Relaxed structures from a DFT study of MeCN adsorbed on bare Cu(111)

They can include metastable forms and reference structures, such as a clean host or a free molecule. Learned potentials proposed many of the starting structures, and made any amorphous part.

A slab (C2Cu64H3N), relaxed in r2SCAN+rVV10 with the first 32 atoms held:
70
Lattice="10.07 0 0 -5.035 8.7209 0 0 0 27" pbc="T T F"
Cu 0 1.454 5
Cu 2.518 1.454 5
Cu 5.035 1.454 5
Cu 7.553 1.454 5
Cu -1.259 3.634 5
Cu 1.259 3.634 5
Cu 3.776 3.634 5
Cu 6.294 3.634 5
Cu -2.518 5.814 5
Cu 0 5.814 5
Cu 2.518 5.814 5
Cu 5.035 5.814 5
Cu -3.776 7.994 5
Cu -1.259 7.994 5
Cu 1.259 7.994 5
Cu 3.776 7.994 5
Cu 1.259 0.727 7.056
Cu 3.776 0.727 7.056
Cu 6.294 0.727 7.056
Cu 8.811 0.727 7.056
Cu 0 2.907 7.056
Cu 2.518 2.907 7.056
Cu 5.035 2.907 7.056
Cu 7.553 2.907 7.056
Cu -1.259 5.087 7.056
Cu 1.259 5.087 7.056
Cu 3.776 5.087 7.056
Cu 6.294 5.087 7.056
Cu -2.518 7.267 7.056
Cu 0 7.267 7.056
Cu 2.518 7.267 7.056
Cu 5.035 7.267 7.056
Cu 2.482 0.02 9.099
Cu 5.002 0.018 9.092
Cu 7.516 0.02 9.092
Cu 10.033 0.02 9.096
Cu 1.222 2.201 9.097
Cu 3.741 2.198 9.092
Cu 6.257 2.22 9.131
Cu 8.776 2.2 9.096
Cu -0.036 4.382 9.092
Cu 2.479 4.384 9.087
Cu 5.011 4.373 9.118
Cu 7.5 4.373 9.129
Cu -1.29 6.561 9.09
Cu 1.221 6.562 9.093
Cu 3.735 6.562 9.086
Cu 6.261 6.561 9.091
Cu -0.04 1.476 11.132
Cu 2.466 1.476 11.132
Cu 4.976 1.456 11.111
Cu 7.524 1.459 11.12
Cu 3.697 3.65 11.094
Cu -1.278 3.654 11.118
Cu 1.214 3.661 11.135
Cu -0.04 5.84 11.129
Cu 2.47 5.841 11.124
Cu -2.547 5.865 11.105
Cu 4.978 5.875 11.088
Cu -3.822 8.027 11.132
Cu -1.302 8.019 11.133
Cu 1.216 8.015 11.13
Cu 3.73 8.019 11.136
Cu 6.256 3.653 11.262
N 5.881 3.986 13.172
C 5.299 4.497 14.029
H 3.509 5.367 14.57
C 4.499 5.193 15.002
H 4.956 6.156 15.232
H 4.4 4.606 15.915

A slab (C2Cu64H3N), relaxed in r2SCAN+rVV10 with the first 32 atoms held:
70
Lattice="10.07 0 0 -5.035 8.7209 0 0 0 27" pbc="T T F"
Cu 0 1.454 5
Cu 2.518 1.454 5
Cu 5.035 1.454 5
Cu 7.553 1.454 5
Cu -1.259 3.634 5
Cu 1.259 3.634 5
Cu 3.776 3.634 5
Cu 6.294 3.634 5
Cu -2.518 5.814 5
Cu 0 5.814 5
Cu 2.518 5.814 5
Cu 5.035 5.814 5
Cu -3.776 7.994 5
Cu -1.259 7.994 5
Cu 1.259 7.994 5
Cu 3.776 7.994 5
Cu 1.259 0.727 7.056
Cu 3.776 0.727 7.056
Cu 6.294 0.727 7.056
Cu 8.811 0.727 7.056
Cu 0 2.907 7.056
Cu 2.518 2.907 7.056
Cu 5.035 2.907 7.056
Cu 7.553 2.907 7.056
Cu -1.259 5.087 7.056
Cu 1.259 5.087 7.056
Cu 3.776 5.087 7.056
Cu 6.294 5.087 7.056
Cu -2.518 7.267 7.056
Cu 0 7.267 7.056
Cu 2.518 7.267 7.056
Cu 5.035 7.267 7.056
Cu 2.488 0.013 9.104
Cu 5.005 0.006 9.088
Cu 7.514 0.017 9.103
Cu 10.037 0.032 9.077
Cu 1.222 2.207 9.085
Cu 3.758 2.178 9.113
Cu 6.25 2.184 9.118
Cu 8.78 2.209 9.084
Cu -0.037 4.413 9.132
Cu 2.487 4.369 9.092
Cu 5.002 4.373 9.103
Cu 7.518 4.37 9.094
Cu -1.289 6.564 9.125
Cu 1.223 6.562 9.118
Cu 3.748 6.56 9.093
Cu 6.259 6.558 9.094
Cu -0.047 1.492 11.123
Cu 2.44 1.504 11.121
Cu 7.539 1.503 11.115
Cu 3.74 3.637 11.133
Cu 6.242 3.643 11.132
Cu -1.305 3.666 11.124
Cu 1.216 3.668 11.126
Cu -2.604 5.813 11.108
Cu 2.519 5.81 11.101
Cu 4.994 5.823 11.141
Cu -3.862 8.02 11.116
Cu 3.772 8.017 11.114
Cu 4.997 1.43 11.212
Cu -0.054 5.846 11.245
Cu 1.328 8.048 11.155
Cu -1.417 8.054 11.157
N -0.036 7.294 12.566
C -0.052 8.551 12.713
H 4.911 1.642 13.889
C 4.974 0.565 14.025
H 4.117 0.219 14.609
H 5.892 0.321 14.566

A slab (C2Cu64H3N), relaxed in r2SCAN+rVV10 with the first 32 atoms held:
70
Lattice="10.07 0 0 -5.035 8.7209 0 0 0 27" pbc="T T F"
Cu 0 1.454 5
Cu 2.518 1.454 5
Cu 5.035 1.454 5
Cu 7.553 1.454 5
Cu -1.259 3.634 5
Cu 1.259 3.634 5
Cu 3.776 3.634 5
Cu 6.294 3.634 5
Cu -2.518 5.814 5
Cu 0 5.814 5
Cu 2.518 5.814 5
Cu 5.035 5.814 5
Cu -3.776 7.994 5
Cu -1.259 7.994 5
Cu 1.259 7.994 5
Cu 3.776 7.994 5
Cu 1.259 0.727 7.056
Cu 3.776 0.727 7.056
Cu 6.294 0.727 7.056
Cu 8.811 0.727 7.056
Cu 0 2.907 7.056
Cu 2.518 2.907 7.056
Cu 5.035 2.907 7.056
Cu 7.553 2.907 7.056
Cu -1.259 5.087 7.056
Cu 1.259 5.087 7.056
Cu 3.776 5.087 7.056
Cu 6.294 5.087 7.056
Cu -2.518 7.267 7.056
Cu 0 7.267 7.056
Cu 2.518 7.267 7.056
Cu 5.035 7.267 7.056
Cu 2.484 0.017 9.091
Cu 4.998 0.02 9.092
Cu 7.516 0.02 9.097
Cu 10.034 0.02 9.099
Cu 1.224 2.198 9.092
Cu 3.74 2.219 9.13
Cu 6.259 2.2 9.095
Cu 8.775 2.201 9.097
Cu -0.039 4.385 9.086
Cu 2.494 4.374 9.118
Cu 4.983 4.372 9.13
Cu 7.517 4.382 9.092
Cu -1.296 6.562 9.093
Cu 1.218 6.562 9.087
Cu 3.743 6.561 9.092
Cu 6.262 6.561 9.091
Cu -0.051 1.476 11.133
Cu 2.458 1.454 11.108
Cu 5.007 1.459 11.118
Cu 7.513 1.476 11.132
Cu -1.304 3.661 11.136
Cu 1.178 3.651 11.092
Cu 6.275 3.655 11.118
Cu -2.557 5.84 11.129
Cu -0.048 5.841 11.125
Cu 2.462 5.874 11.093
Cu 5.004 5.864 11.109
Cu -3.82 8.019 11.133
Cu -1.301 8.015 11.129
Cu 1.212 8.019 11.135
Cu 3.731 8.027 11.132
Cu 3.74 3.654 11.261
N 3.33 3.892 13.172
C 2.692 4.258 14.062
H 0.798 4.803 14.673
C 1.811 4.759 15.084
H 2.117 5.764 15.376
H 1.82 4.106 15.957

A slab (C2Cu64H3N), relaxed in r2SCAN+rVV10 with the first 32 atoms held:
70
Lattice="10.07 0 0 -5.035 8.7209 0 0 0 27" pbc="T T F"
Cu 0 1.454 5
Cu 2.518 1.454 5
Cu 5.035 1.454 5
Cu 7.553 1.454 5
Cu -1.259 3.634 5
Cu 1.259 3.634 5
Cu 3.776 3.634 5
Cu 6.294 3.634 5
Cu -2.518 5.814 5
Cu 0 5.814 5
Cu 2.518 5.814 5
Cu 5.035 5.814 5
Cu -3.776 7.994 5
Cu -1.259 7.994 5
Cu 1.259 7.994 5
Cu 3.776 7.994 5
Cu 1.259 0.727 7.056
Cu 3.776 0.727 7.056
Cu 6.294 0.727 7.056
Cu 8.811 0.727 7.056
Cu 0 2.907 7.056
Cu 2.518 2.907 7.056
Cu 5.035 2.907 7.056
Cu 7.553 2.907 7.056
Cu -1.259 5.087 7.056
Cu 1.259 5.087 7.056
Cu 3.776 5.087 7.056
Cu 6.294 5.087 7.056
Cu -2.518 7.267 7.056
Cu 0 7.267 7.056
Cu 2.518 7.267 7.056
Cu 5.035 7.267 7.056
Cu 2.482 0.018 9.104
Cu 4.978 0.011 9.116
Cu 7.507 0.018 9.086
Cu 10.046 0.016 9.108
Cu 1.225 2.203 9.095
Cu 3.748 2.206 9.089
Cu 6.251 2.193 9.082
Cu 8.767 2.193 9.081
Cu -0.029 4.376 9.096
Cu 2.49 4.381 9.103
Cu 5.008 4.403 9.125
Cu 7.517 4.387 9.106
Cu -1.293 6.559 9.098
Cu 1.235 6.563 9.089
Cu 3.772 6.554 9.127
Cu 6.269 6.562 9.113
Cu -0.063 1.513 11.119
Cu 2.479 1.513 11.111
Cu 4.978 1.468 11.126
Cu 7.492 1.475 11.128
Cu -1.28 3.627 11.117
Cu 6.249 3.61 11.108
Cu 1.227 3.663 11.135
Cu 3.735 3.664 11.127
Cu -0.009 5.826 11.115
Cu 2.482 5.842 11.129
Cu 1.193 8.015 11.128
Cu 3.687 8.048 11.107
Cu -2.487 5.759 11.154
Cu -1.353 7.998 11.196
Cu -3.858 8.121 11.164
Cu 5.01 5.839 11.252
N 6.242 6.567 12.596
C -2.731 7.182 12.724
H -1.092 8.01 13.861
C -2.065 7.549 14.02
H -1.948 6.645 14.622
H -2.712 8.249 14.555

A slab (C2Cu64H3N), relaxed in rev-vdW-DF2 with the first 32 atoms held:
70
Lattice="10.204 0 0 -5.102 8.8369 0 0 0 27.3591" pbc="T T F"
Cu 0 1.473 5.066
Cu 2.551 1.473 5.066
Cu 5.102 1.473 5.066
Cu 7.653 1.473 5.066
Cu -1.276 3.682 5.066
Cu 1.276 3.682 5.066
Cu 3.826 3.682 5.066
Cu 6.378 3.682 5.066
Cu -2.551 5.891 5.066
Cu 0 5.891 5.066
Cu 2.551 5.891 5.066
Cu 5.102 5.891 5.066
Cu -3.826 8.1 5.066
Cu -1.276 8.1 5.066
Cu 1.276 8.1 5.066
Cu 3.826 8.1 5.066
Cu 1.276 0.737 7.15
Cu 3.826 0.737 7.15
Cu 6.378 0.737 7.15
Cu 8.928 0.737 7.15
Cu 0 2.946 7.15
Cu 2.551 2.946 7.15
Cu 5.102 2.946 7.15
Cu 7.653 2.946 7.15
Cu -1.276 5.155 7.15
Cu 1.276 5.155 7.15
Cu 3.826 5.155 7.15
Cu 6.378 5.155 7.15
Cu -2.551 7.364 7.15
Cu 0 7.364 7.15
Cu 2.552 7.364 7.15
Cu 5.102 7.364 7.15
Cu 2.518 0.019 9.217
Cu 5.071 0.016 9.209
Cu 7.618 0.019 9.21
Cu 10.17 0.019 9.215
Cu 1.242 2.229 9.215
Cu 3.794 2.226 9.21
Cu 8.896 2.228 9.213
Cu -0.033 4.439 9.21
Cu 2.514 4.442 9.204
Cu 5.083 4.429 9.237
Cu 7.602 4.428 9.25
Cu -1.304 6.647 9.208
Cu 1.241 6.648 9.212
Cu 3.787 6.648 9.203
Cu 6.347 6.647 9.208
Cu 6.343 2.248 9.251
Cu 3.751 3.697 11.237
Cu 5.05 5.95 11.233
Cu -0.035 1.493 11.28
Cu 2.505 1.493 11.28
Cu 5.047 1.472 11.256
Cu 7.63 1.475 11.265
Cu -1.289 3.701 11.264
Cu 1.235 3.707 11.282
Cu -2.577 5.94 11.253
Cu -0.035 5.915 11.277
Cu 2.509 5.916 11.274
Cu -3.867 8.13 11.28
Cu -1.314 8.123 11.281
Cu 1.237 8.119 11.278
Cu 3.784 8.123 11.283
Cu 6.344 3.7 11.417
N 5.991 3.952 13.354
C 5.413 4.367 14.271
H 3.772 5.503 14.845
C 4.602 4.951 15.316
H 5.198 5.648 15.921
H 4.188 4.168 15.966

A slab (C2Cu64H3N), relaxed in vdW-DF2 with the first 32 atoms held:
70
Lattice="10.6168 0 0 -5.3084 9.1944 0 0 0 28.4661" pbc="T T F"
Cu 0 1.533 5.271
Cu 2.655 1.533 5.271
Cu 5.308 1.533 5.271
Cu 7.963 1.533 5.271
Cu -1.327 3.831 5.271
Cu 1.327 3.831 5.271
Cu 3.981 3.831 5.271
Cu 6.636 3.831 5.271
Cu -2.655 6.13 5.271
Cu 0 6.13 5.271
Cu 2.655 6.13 5.271
Cu 5.308 6.13 5.271
Cu -3.981 8.428 5.271
Cu -1.327 8.428 5.271
Cu 1.327 8.428 5.271
Cu 3.981 8.428 5.271
Cu 1.327 0.766 7.439
Cu 3.981 0.766 7.439
Cu 6.636 0.766 7.439
Cu 9.289 0.766 7.439
Cu 0 3.065 7.439
Cu 2.655 3.065 7.439
Cu 5.308 3.065 7.439
Cu 7.963 3.065 7.439
Cu -1.327 5.363 7.439
Cu 1.327 5.363 7.439
Cu 3.981 5.363 7.439
Cu 6.636 5.363 7.439
Cu -2.655 7.662 7.439
Cu 0 7.662 7.439
Cu 2.655 7.662 7.439
Cu 5.308 7.662 7.439
Cu 2.63 0.014 9.587
Cu 5.288 0.01 9.579
Cu 7.938 0.013 9.579
Cu 10.592 0.014 9.586
Cu 1.303 2.313 9.586
Cu 3.959 2.309 9.578
Cu 6.612 2.334 9.629
Cu 9.267 2.312 9.583
Cu -0.024 4.612 9.579
Cu 2.626 4.616 9.572
Cu 5.302 4.6 9.614
Cu 7.92 4.6 9.627
Cu -1.345 6.909 9.577
Cu 1.303 6.91 9.585
Cu 3.95 6.912 9.57
Cu 6.616 6.911 9.575
Cu -0.018 1.542 11.745
Cu 2.624 1.543 11.744
Cu 5.268 1.521 11.717
Cu 7.959 1.521 11.725
Cu -1.319 3.84 11.723
Cu 1.303 3.847 11.748
Cu 3.918 3.837 11.694
Cu -0.017 6.144 11.742
Cu 2.63 6.144 11.742
Cu -2.663 6.172 11.711
Cu 5.27 6.184 11.686
Cu -4.005 8.449 11.745
Cu -1.349 8.441 11.742
Cu 1.306 8.437 11.743
Cu 3.956 8.441 11.749
Cu 6.624 3.835 11.891
N 6.347 4.063 14.037
C 5.724 4.578 14.867
H 3.997 5.669 15.288
C 4.87 5.28 15.819
H 5.412 6.114 16.266
H 4.538 4.604 16.607

The free adsorbate (C2H3N), relaxed in rev-vdW-DF2:
6
C2H3N
C -0.486 -0.009 0.03
C 0.964 0.017 -0.061
N 2.121 0.038 -0.133
H -0.885 -0.884 -0.499
H -0.801 -0.06 1.081
H -0.912 0.898 -0.42

The free adsorbate (C2H3N), relaxed in vdW-DF2:
6
C2H3N
C -0.491 -0.009 0.031
C 0.97 0.017 -0.061
N 2.125 0.038 -0.133
H -0.887 -0.878 -0.495
H -0.803 -0.06 1.074
H -0.914 0.891 -0.416
